Relaxed structures: Fd-3m ScNi2(110) on F-43m ZnS(110)

2 cells of ScNi2(110) on 3 of ZnS(110), with [001] along [1-1-2]; the film is strained by −3.8% and −3.8% in the plane and +3.4% along its normal. The learned potential PET-MAD placed the film on the substrate, for up to three pairs of terminations. DFT then relaxed up to 6 Å on each side of the interface, with the rest of the substrate held and the rest of the film rigid, and the same atoms of each slab alone.

The interface (40 Ni, 30 S, 20 Sc and 30 Zn atoms), relaxed in r2SCAN+rVV10:
120
Lattice="3.7975 5.3705 0 -7.595 5.3705 0 0 0 43.2" pbc="T T F"
S -3.799 4.121 6.784
S -0.002 4.121 6.784
S -3.799 9.491 6.784
Zn -1.902 3.067 7.349
Zn 1.896 3.067 7.349
Zn -1.902 8.438 7.349
Zn -3.796 5.366 8.724
Zn 0.002 5.366 8.724
Zn -3.796 10.737 8.724
S -1.898 1.343 8.825
S -5.695 6.714 8.825
S -1.898 6.714 8.825
Zn -1.898 2.696 10.732
Zn 1.9 2.696 10.732
S -3.796 4.047 10.682
S 0.001 4.047 10.682
Zn -1.898 8.066 10.732
S -3.796 9.418 10.682
Zn 0 0 12.602
S -1.899 1.343 12.602
Zn -3.798 5.37 12.602
Zn 0 5.37 12.602
S -5.696 6.713 12.602
S -1.899 6.713 12.602
Zn -1.899 2.685 14.501
Zn 1.899 2.685 14.501
S -3.797 4.028 14.501
S 0 4.028 14.501
Zn -1.899 8.056 14.501
S -3.798 9.398 14.501
Zn 0 0 16.4
S -1.899 1.343 16.4
Zn -3.798 5.37 16.4
Zn 0 5.37 16.4
S -5.696 6.713 16.4
S -1.899 6.713 16.4
Zn -1.899 2.685 18.299
Zn 1.899 2.685 18.299
S -3.797 4.028 18.299
S 0 4.028 18.299
Zn -1.899 8.056 18.299
S -3.798 9.398 18.299
Zn -0.051 5.44 20.115
Zn -7.531 5.435 20.16
S -1.993 6.665 20.164
S 1.887 6.676 20.168
Zn -3.867 5.28 20.278
S -5.632 6.795 20.26
S -0.103 3.957 21.852
Zn 2.019 3.03 21.966
Zn -2.054 7.982 22.024
Zn -1.97 2.518 22.139
S -3.638 9.667 22.145
S -3.865 3.856 22.163
Zn -0.338 4.711 23.943
S -2.041 6.56 24.068
S -1.775 1.475 24.236
Zn -6.739 5.654 24.34
S -5.585 8.055 24.293
Zn -4.669 3.678 24.399
Ni -0.078 6.744 25.241
Ni 0.008 2.624 25.305
Ni -3.598 5.617 25.385
Ni -3.875 9.031 25.363
Sc 1.554 4.788 26.057
Ni -5.68 4.665 26.354
Sc -1.451 4.575 26.519
Ni -1.917 1.974 26.561
Ni -3.764 3.384 26.647
Sc -2.269 7.427 26.561
Ni 0 0.56 26.659
Sc -5.307 7.263 26.66
Ni -0.025 2.62 27.818
Ni -0.019 6.647 27.762
Ni -3.751 9.312 27.832
Ni -3.87 5.346 27.851
Sc 2.276 5.898 28.916
Sc -2.347 3.298 29.047
Ni 1.884 3.289 29.038
Ni -0.026 4.633 29.009
Ni -1.92 5.981 29.027
Sc -6.22 5.991 29.097
Ni -3.807 7.328 29.101
Sc -1.435 8.66 29.071
Ni -0.014 2.633 30.298
Ni -3.796 5.318 30.309
Ni -0.019 6.648 30.283
Ni -3.834 9.345 30.303
Ni -0.012 0.617 31.54
Ni -1.915 1.956 31.54
Ni -3.809 3.303 31.54
Ni -5.712 4.641 31.54
Sc -1.457 4.62 31.541
Sc 1.426 4.669 31.541
Sc -5.255 7.305 31.541
Sc -2.372 7.354 31.541
Ni -0.011 2.637 32.774
Ni -3.808 5.322 32.774
Ni -0.02 6.652 32.776
Ni -3.817 9.338 32.776
Sc -2.375 3.318 33.971
Ni 1.883 3.301 34.03
Ni -0.013 4.644 34.027
Sc -6.173 6.003 33.971
Ni -1.914 5.986 34.03
Sc 2.348 5.97 33.969
Ni -3.811 7.33 34.027
Sc -1.45 8.655 33.969
Ni 0.039 2.708 35.337
Ni -3.759 5.394 35.337
Ni -0.068 6.58 35.334
Ni -3.865 9.265 35.334
Ni -0.011 0.616 36.304
Ni -1.913 1.954 36.31
Ni -3.808 3.301 36.304
Ni -5.71 4.639 36.31
Sc -1.528 4.513 36.472
Sc 1.505 4.771 36.472
Sc -5.325 7.199 36.472
Sc -2.293 7.456 36.472

The strained slab of Fd-3m ScNi2(110) alone (40 Ni and 20 Sc atoms), relaxed in r2SCAN+rVV10:
60
Lattice="3.7975 5.3705 0 -7.595 5.3705 0 0 0 24" pbc="T T F"
Ni 0.08 2.805 6.488
Ni -3.719 5.491 6.488
Ni -0.146 6.516 6.488
Ni -3.943 9.201 6.489
Sc -1.517 4.575 7.475
Sc 1.451 4.746 7.478
Sc -5.315 7.261 7.479
Sc -2.346 7.431 7.48
Ni -0.033 0.633 7.609
Ni -1.932 1.976 7.609
Ni -3.83 3.319 7.609
Ni -5.729 4.661 7.609
Ni -0.043 2.633 8.835
Ni -3.84 5.319 8.835
Ni -0.023 6.689 8.836
Ni -3.821 9.374 8.836
Ni 1.866 3.318 10.052
Sc -2.383 3.351 10.061
Ni -0.033 4.661 10.051
Sc -6.181 6.035 10.062
Ni -1.932 6.004 10.052
Sc 2.318 5.971 10.062
Ni -3.83 7.346 10.052
Sc -1.479 8.657 10.063
Ni -0.026 2.657 11.306
Ni -3.824 5.342 11.306
Ni -0.04 6.665 11.306
Ni -3.838 9.35 11.306
Ni -0.028 0.634 12.553
Ni -1.931 1.972 12.553
Ni -3.826 3.319 12.553
Sc -1.474 4.636 12.554
Ni -5.729 4.657 12.553
Sc 1.409 4.685 12.555
Sc -5.272 7.322 12.554
Sc -2.389 7.371 12.555
Ni -0.028 2.653 13.788
Ni -3.825 5.338 13.788
Ni -0.037 6.669 13.79
Ni -3.834 9.354 13.79
Sc -2.392 3.334 14.984
Ni 1.866 3.317 15.043
Ni -0.03 4.661 15.04
Sc -6.189 6.019 14.984
Ni -1.931 6.002 15.043
Sc 2.331 5.987 14.982
Ni -3.827 7.346 15.04
Sc -1.466 8.672 14.982
Ni -0.085 6.596 16.347
Ni -3.882 9.281 16.347
Ni 0.022 2.725 16.35
Ni -3.776 5.41 16.35
Ni -0.027 0.633 17.318
Ni -1.93 1.97 17.323
Ni -3.825 3.318 17.318
Ni -5.727 4.656 17.323
Sc -1.544 4.53 17.486
Sc 1.488 4.787 17.486
Sc -5.342 7.215 17.486
Sc -2.31 7.472 17.486

The interface (40 Ni, 30 S, 20 Sc and 30 Zn atoms), relaxed in r2SCAN+rVV10:
120
Lattice="3.7975 5.3705 0 -7.595 5.3705 0 0 0 44.8" pbc="T T F"
S -3.799 4.121 7.091
S -0.002 4.121 7.091
S -3.799 9.491 7.091
Zn -1.902 3.067 7.657
Zn 1.896 3.067 7.657
Zn -1.902 8.438 7.657
Zn -3.796 5.366 9.032
Zn 0.002 5.366 9.032
Zn -3.796 10.737 9.032
S -1.898 1.343 9.133
S -5.695 6.714 9.133
S -1.898 6.714 9.133
Zn -1.898 2.696 11.039
Zn 1.9 2.696 11.039
S -3.796 4.047 10.99
S 0.001 4.047 10.99
Zn -1.898 8.066 11.039
S -3.796 9.418 10.99
Zn 0 0 12.91
S -1.899 1.343 12.91
Zn -3.798 5.37 12.91
Zn 0 5.37 12.91
S -5.696 6.713 12.91
S -1.899 6.713 12.91
Zn -1.899 2.685 14.809
Zn 1.899 2.685 14.809
S -3.797 4.028 14.809
S 0 4.028 14.809
Zn -1.899 8.056 14.809
S -3.798 9.398 14.809
Zn 0 0 16.707
S -1.899 1.343 16.707
Zn -3.798 5.37 16.707
Zn 0 5.37 16.707
S -5.696 6.713 16.707
S -1.899 6.713 16.707
Zn -1.899 2.685 18.606
Zn 1.899 2.685 18.606
S -3.797 4.028 18.606
S 0 4.028 18.606
Zn -1.899 8.056 18.606
S -3.798 9.398 18.606
Zn -0.047 0.049 20.433
S -5.687 6.642 20.425
Zn -0.032 5.347 20.544
Zn -3.735 5.37 20.526
S 1.846 6.711 20.51
S -1.87 6.756 20.546
Zn 1.845 2.658 22.215
S -3.836 9.354 22.227
Zn -2.004 2.654 22.43
S -0.062 3.938 22.446
Zn -1.814 8.158 22.427
S -3.754 4.171 22.512
Zn 3.58 5.188 24.132
S 1.646 6.534 24.304
S -5.671 7.017 24.357
S -1.909 7.104 24.471
Zn -3.484 5.086 24.732
Zn 0.241 3.411 24.759
Ni -2.297 2.83 25.684
Ni -6.172 5.344 25.756
Sc -3.805 8.186 25.781
Sc -0.249 6.001 26.096
Sc -0.877 0.724 26.766
Ni 1.431 2.275 26.752
Sc -4.771 3.464 26.819
Ni -2.437 4.852 26.899
Ni -0.449 3.62 26.954
Ni -4.287 6.12 26.985
Ni 1.48 4.287 28.02
Ni -2.332 2.877 28.107
Ni -6.199 5.629 28.144
Ni -2.313 6.94 28.066
Sc -4.626 7.772 29.044
Sc -0.861 5.047 29.172
Sc 0.042 2.242 29.296
Sc -3.791 4.938 29.334
Ni 1.456 6.279 29.3
Ni -0.44 7.639 29.315
Ni -2.332 8.991 29.317
Ni 3.345 4.967 29.381
Ni 1.431 4.261 30.535
Ni -2.359 6.961 30.548
Ni -2.342 2.916 30.552
Ni -6.138 5.629 30.563
Sc -0.914 0.932 31.786
Ni 1.446 2.252 31.785
Sc -4.711 3.618 31.786
Ni -0.455 3.589 31.785
Ni -2.352 4.937 31.785
Ni -4.253 6.274 31.785
Sc 0.001 6.254 31.786
Sc -3.796 8.939 31.786
Ni -2.363 2.91 32.994
Ni 1.44 4.262 33.032
Ni -6.16 5.595 32.994
Ni -2.357 6.947 33.032
Sc 0.003 2.227 34.239
Sc -3.794 4.912 34.239
Ni 3.34 4.93 34.265
Sc -0.906 4.969 34.265
Ni 1.441 6.276 34.268
Ni -0.457 7.616 34.265
Sc -4.704 7.654 34.265
Ni -2.357 8.961 34.268
Ni -2.357 2.918 35.44
Ni -6.154 5.604 35.44
Ni 1.497 4.337 35.585
Ni -2.301 7.022 35.585
Ni 1.437 2.254 36.611
Ni -0.447 3.585 36.608
Ni -2.36 4.94 36.611
Ni -4.245 6.27 36.608
Sc -0.856 1.009 36.828
Sc -4.654 3.694 36.828
Sc -0.059 6.162 36.84
Sc -3.857 8.848 36.84
Ni -2.44 2.792 37.76
Ni -6.238 5.477 37.76

The strained slab of Fd-3m ScNi2(110) alone (40 Ni and 20 Sc atoms), relaxed in r2SCAN+rVV10:
60
Lattice="3.7975 5.3705 0 -7.595 5.3705 0 0 0 25.6" pbc="T T F"
Ni -2.463 2.774 6.808
Ni -6.26 5.46 6.808
Sc -0.076 6.149 7.682
Sc -3.873 8.835 7.683
Sc -0.876 0.99 7.793
Sc -4.673 3.675 7.792
Ni 1.428 2.249 7.956
Ni -0.458 3.581 7.956
Ni -2.37 4.934 7.956
Ni -4.255 6.266 7.956
Ni 1.486 4.331 8.974
Ni -2.312 7.016 8.974
Ni -2.358 2.923 9.117
Ni -6.156 5.608 9.117
Ni 3.335 4.934 10.3
Sc -0.903 4.98 10.302
Ni 1.438 6.276 10.3
Ni -0.462 7.619 10.3
Sc -4.701 7.665 10.302
Ni -2.36 8.961 10.3
Sc 0 2.23 10.357
Sc -3.797 4.915 10.357
Ni 1.437 4.263 11.538
Ni -2.36 6.948 11.538
Ni -2.369 2.909 11.563
Ni -6.166 5.594 11.563
Sc -0.92 0.929 12.805
Ni 1.44 2.249 12.804
Sc -4.718 3.615 12.805
Ni -0.462 3.586 12.804
Ni -2.358 4.934 12.804
Ni -4.259 6.271 12.804
Sc -0.005 6.251 12.805
Sc -3.803 8.936 12.805
Ni -2.369 2.907 14.013
Ni -6.167 5.592 14.013
Ni 1.434 4.259 14.051
Ni -2.363 6.944 14.051
Sc -0.003 2.224 15.258
Sc -3.8 4.91 15.258
Ni 3.334 4.927 15.284
Sc -0.913 4.966 15.284
Ni 1.434 6.273 15.287
Ni -0.464 7.613 15.284
Sc -4.71 7.651 15.284
Ni -2.363 8.958 15.287
Ni -2.363 2.915 16.459
Ni -6.161 5.6 16.459
Ni 1.49 4.334 16.604
Ni -2.307 7.019 16.604
Ni 1.431 2.251 17.631
Ni -0.454 3.582 17.627
Ni -2.367 4.937 17.631
Ni -4.251 6.267 17.627
Sc -0.863 1.006 17.847
Sc -4.66 3.691 17.847
Sc -0.066 6.159 17.86
Sc -3.863 8.845 17.86
Ni -2.447 2.789 18.779
Ni -6.244 5.474 18.779

The interface (40 Ni, 30 S, 20 Sc and 30 Zn atoms), relaxed in r2SCAN+rVV10:
120
Lattice="3.7975 5.3705 0 -7.595 5.3705 0 0 0 43.2" pbc="T T F"
S -3.799 4.121 6.528
S -0.002 4.121 6.528
S -3.799 9.491 6.528
Zn -1.902 3.067 7.093
Zn 1.896 3.067 7.093
Zn -1.902 8.438 7.093
Zn -3.796 5.366 8.468
Zn 0.002 5.366 8.468
Zn -3.796 10.737 8.468
S -1.898 1.343 8.57
S -5.695 6.714 8.57
S -1.898 6.714 8.57
S -3.796 4.047 10.427
S 0.001 4.047 10.427
S -3.796 9.418 10.427
Zn -1.898 2.696 10.476
Zn 1.9 2.696 10.476
Zn -1.898 8.066 10.476
Zn 0 0 12.347
S -1.899 1.343 12.347
Zn -3.798 5.37 12.347
Zn 0 5.37 12.347
S -5.696 6.713 12.347
S -1.899 6.713 12.347
Zn -1.899 2.685 14.245
Zn 1.899 2.685 14.245
S -3.797 4.028 14.245
S 0 4.028 14.245
Zn -1.899 8.056 14.245
S -3.798 9.398 14.245
Zn 0 0 16.144
S -1.899 1.343 16.144
Zn -3.798 5.37 16.144
Zn 0 5.37 16.144
S -5.696 6.713 16.144
S -1.899 6.713 16.144
Zn -1.899 2.685 18.043
Zn 1.899 2.685 18.043
S -3.797 4.028 18.043
S 0 4.028 18.043
Zn -1.899 8.056 18.043
S -3.798 9.398 18.043
S -5.681 6.68 19.889
S -1.902 6.7 19.919
S 1.891 6.683 19.92
Zn -3.786 5.349 19.95
Zn -7.59 5.367 19.962
Zn -0.011 5.363 19.972
Zn 1.914 2.742 21.668
Zn -1.899 2.692 21.756
Zn -1.901 8.086 21.759
S -3.799 4.026 21.85
S 0.007 4.012 21.89
S -3.785 9.432 21.893
S -1.879 6.653 23.595
S -5.728 6.799 23.615
S -1.716 1.472 23.753
Zn -3.856 5.304 23.828
Zn -3.789 10.428 24.065
Zn 0.018 3.476 24.251
Sc -2.042 8.315 25.5
Ni -1.917 2.793 25.603
Ni -5.647 5.462 25.597
Sc -1.596 5.442 25.741
Sc -5.117 8.082 25.72
Sc 1.411 5.567 25.761
Ni 0.054 1.476 25.877
Ni -3.73 4.129 25.93
Ni -3.784 10.073 26.747
Ni 0.018 3.579 26.81
Ni -3.82 6.183 26.966
Ni 0.061 7.48 27.005
Ni 1.923 4.149 28.127
Ni -1.885 6.824 28.123
Sc -1.384 1.431 28.173
Sc -5.258 4.129 28.182
Ni 0.018 5.483 28.202
Sc -6.152 6.864 28.171
Ni -3.774 8.168 28.163
Sc -2.326 4.138 28.272
Ni 0.038 3.462 29.39
Ni -3.764 6.17 29.438
Ni -3.785 10.188 29.374
Ni -0.006 7.484 29.454
Ni -5.68 5.481 30.647
Ni 0.018 1.454 30.655
Ni -1.876 2.803 30.658
Ni -3.78 4.144 30.669
Sc -1.409 5.473 30.688
Sc 1.468 5.513 30.659
Sc -5.221 8.14 30.661
Sc -2.345 8.194 30.668
Ni 0.022 3.471 31.903
Ni -3.776 6.156 31.903
Ni 0.019 7.497 31.904
Ni -3.778 10.182 31.904
Ni 1.92 4.141 33.145
Ni 0.022 5.484 33.143
Ni -1.878 6.826 33.145
Ni -3.775 8.169 33.143
Sc -1.421 1.43 33.167
Sc -5.219 4.115 33.167
Sc -2.334 4.167 33.168
Sc -6.131 6.852 33.168
Ni 0.027 3.479 34.364
Ni -3.771 6.164 34.364
Ni 0.016 7.489 34.363
Ni -3.782 10.174 34.363
Ni 0.022 1.455 35.574
Ni -1.877 2.797 35.576
Ni -3.775 4.141 35.574
Ni -5.674 5.482 35.576
Sc -1.464 5.397 35.758
Sc 1.506 5.569 35.755
Sc -5.262 8.082 35.758
Sc -2.291 8.254 35.755
Ni 0.111 3.596 36.712
Ni -3.686 6.281 36.712
Ni -0.069 7.369 36.713
Ni -3.867 10.055 36.713

The strained slab of Fd-3m ScNi2(110) alone (40 Ni and 20 Sc atoms), relaxed in r2SCAN+rVV10:
60
Lattice="3.7975 5.3705 0 -7.595 5.3705 0 0 0 24" pbc="T T F"
Sc -1.481 5.364 6.501
Sc 1.537 5.604 6.499
Sc -5.278 8.049 6.501
Sc -2.261 8.289 6.5
Ni 0.029 1.457 6.659
Ni -1.871 2.796 6.659
Ni -3.768 4.142 6.659
Ni -5.669 5.482 6.658
Ni 0.08 3.548 7.618
Ni -3.717 6.233 7.619
Ni -0.028 7.421 7.619
Ni -3.825 10.107 7.619
Ni 1.925 4.142 8.936
Ni 0.026 5.484 8.937
Ni -1.873 6.827 8.936
Ni -3.771 8.17 8.936
Sc -1.411 1.438 8.999
Sc -5.208 4.123 8.999
Sc -2.334 4.16 9
Sc -6.132 6.845 8.999
Ni 0.032 3.479 10.187
Ni -3.765 6.165 10.187
Ni 0.019 7.49 10.188
Ni -3.778 10.175 10.188
Ni 0.025 1.457 11.436
Ni -1.873 2.799 11.436
Ni -3.772 4.142 11.436
Ni -5.671 5.484 11.436
Sc 1.461 5.502 11.45
Sc -5.208 8.153 11.45
Sc -2.336 8.187 11.45
Sc -1.41 5.468 11.45
Ni 0.026 3.472 12.677
Ni -3.771 6.157 12.677
Ni 0.024 7.498 12.678
Ni -3.774 10.183 12.678
Sc -1.417 1.431 13.941
Sc -5.214 4.116 13.941
Ni 1.924 4.142 13.919
Sc -2.329 4.168 13.942
Ni 0.027 5.485 13.917
Ni -1.873 6.827 13.919
Sc -6.127 6.853 13.942
Ni -3.771 8.17 13.917
Ni 0.032 3.48 15.137
Ni -3.766 6.165 15.137
Ni 0.021 7.49 15.137
Ni -3.777 10.175 15.137
Ni 0.027 1.456 16.348
Ni -1.872 2.798 16.35
Ni -3.771 4.141 16.348
Ni -5.67 5.483 16.35
Sc -1.459 5.398 16.532
Sc 1.511 5.57 16.529
Sc -5.257 8.083 16.532
Sc -2.287 8.255 16.529
Ni 0.116 3.597 17.486
Ni -3.682 6.282 17.486
Ni -0.064 7.37 17.487
Ni -3.862 10.055 17.487
